Relaxed crystal structures

HfIrH3 (Cmcm), relaxed in r2SCAN:
{"group": "Cmcm", "cell": {"a": 3.897, "b": 10.391, "c": 4.319}, "sites": [["Hf", "4c", 0, 0.1237, 0.25], ["Ir", "4c", 0, 0.4155, 0.25], ["H", "4c", 0, 0.9118, 0.25], ["H", "8f", 0, 0.3039, 0.5281]]}

TiVH3 (P4/nmm), relaxed in r2SCAN:
{"group": "P4/nmm", "origin": 2, "cell": {"a": 3.122, "c": 7.558}, "sites": [["Ti", "2c", 0.25, 0.25, 0.1481], ["V", "2c", 0.25, 0.25, 0.5945], ["H", "2a", 0.75, 0.25, 0], ["H", "4f", 0.75, 0.25, 0.2839]]}

TiVH3 (Cmmm), relaxed in r2SCAN:
{"group": "Cmmm", "cell": {"a": 6.142, "b": 6.195, "c": 4.091}, "sites": [["Ti", "4g", 0.2384, 0, 0], ["V", "4j", 0, 0.2439, 0.5], ["H", "4l", 0, 0.5, 0.2594], ["H", "8m", 0.25, 0.25, 0.2587]]}

TiVH3 (Cmmm), no spin, relaxed in r2SCAN:
{"group": "Cmmm", "cell": {"a": 6.143, "b": 6.229, "c": 3.946}, "sites": [["Ti", "4g", 0.239, 0, 0], ["V", "4j", 0, 0.2432, 0.5], ["H", "4l", 0, 0.5, 0.2623], ["H", "8m", 0.25, 0.25, 0.2613]]}

VCrH3 (P4/nmm), relaxed in r2SCAN:
{"group": "P4/nmm", "origin": 2, "cell": {"a": 2.967, "c": 8.571}, "sites": [["V", "2c", 0.25, 0.25, 0.1277], ["Cr", "2c", 0.25, 0.25, 0.6123], ["H", "2a", 0.75, 0.25, 0], ["H", "4f", 0.75, 0.25, 0.2536]]}

VMoH3 (P4/nmm), relaxed in r2SCAN:
{"group": "P4/nmm", "origin": 2, "cell": {"a": 3.017, "c": 8.487}, "sites": [["V", "2c", 0.25, 0.25, 0.1308], ["Mo", "2c", 0.25, 0.25, 0.6007], ["H", "2a", 0.75, 0.25, 0], ["H", "4f", 0.75, 0.25, 0.2618]]}

TaVH3 (P4/nmm), relaxed in r2SCAN:
{"group": "P4/nmm", "origin": 2, "cell": {"a": 3.216, "c": 7.437}, "sites": [["Ta", "2c", 0.25, 0.25, 0.1529], ["V", "2c", 0.25, 0.25, 0.5891], ["H", "2a", 0.75, 0.25, 0], ["H", "4f", 0.75, 0.25, 0.2915]]}

MgCoH3 (Pm-3m), relaxed in r2SCAN:
{"group": "Pm-3m", "cell": {"a": 3.302}, "sites": [["Mg", "1a", 0, 0, 0], ["Co", "1b", 0.5, 0.5, 0.5], ["H", "3c", 0, 0.5, 0.5]]}
